Relaxed surfaces of Ti16SbRu15 (R3m)

Miller indices refer to the conventional cell with roughly a = 8.7 Å, c = 21.4 Å. A slab's termination, or an adsorbate's site, needn't be the most stable one. Unless it was free, the lattice is the bulk crystal's, which may come from another functional.

A (10-11) slab (30 Ru, 2 Sb and 32 Ti atoms, net moment 2.8 μB), relaxed in r2SCAN with the first 24 atoms held:
64
Lattice="8.7251 0 0 -4.3615 7.5567 0 0 0 28.0631" pbc="T T F"
Ti 0.001 2.506 11.816
Ti 4.361 2.52 11.785
Ti -2.189 6.302 11.817
Ti 2.194 6.304 11.816
Ru 2.182 1.25 12.708
Ru 6.547 1.257 12.67
Ru -0.004 5.041 12.709
Ru 4.372 5.042 12.708
Ti -2.159 3.802 13.585
Ti 2.149 3.797 13.588
Ti -0.009 7.526 13.585
Ti -4.359 7.555 13.584
Ru 0.033 2.54 14.478
Ti 4.32 2.544 14.475
Ru -2.18 6.297 14.486
Ru 2.181 6.258 14.478
Ti 2.151 1.244 15.394
Sb 6.552 1.255 15.386
Ti 0.001 5.038 15.397
Ti 4.361 5.072 15.394
Ru -2.178 3.817 16.289
Ru 2.182 3.778 16.283
Ru -4.337 7.542 16.284
Ru -0.031 7.535 16.289
Ti -2.321 6.379 6.749
Ru 2.165 1.05 7.616
Ru 6.486 1.293 7.63
Ru 4.537 5.157 7.616
Sb 2.098 3.827 8.085
Ti 8.667 0.033 8.304
Ti 4.402 0.051 8.356
Ti 6.52 3.719 8.356
Ru -0.018 2.532 9.239
Ru 4.377 2.511 9.223
Ru -2.134 6.27 9.221
Ru 2.161 6.307 9.239
Ti 0.025 5.024 9.918
Ti 2.173 1.26 10.023
Ti 4.358 5.045 10.023
Ti 6.541 1.261 10.053
Ru -2.172 3.786 10.948
Ru 2.179 3.78 10.946
Ru -0.001 7.545 10.948
Ru -4.354 7.552 10.954
Ti -0.008 2.526 17.176
Ti 4.368 2.516 17.207
Ti -2.174 6.294 17.19
Ti 2.171 6.301 17.176
Ru 2.176 1.26 18.068
Ru 6.549 1.256 18.128
Ru 0.006 5.035 18.069
Ru 4.36 5.042 18.068
Ti -2.178 3.788 19.024
Ti 2.184 3.777 18.986
Ti -0.006 7.549 19.024
Ti -4.355 7.553 19.008
Ru 0.008 2.523 19.711
Ru 4.355 2.523 19.714
Ru -2.182 6.298 19.726
Ru 2.182 6.289 19.711
Ti 2.177 1.273 20.54
Ti 0.02 5.026 20.549
Ti 4.349 5.035 20.54
Ti 6.551 1.255 20.569
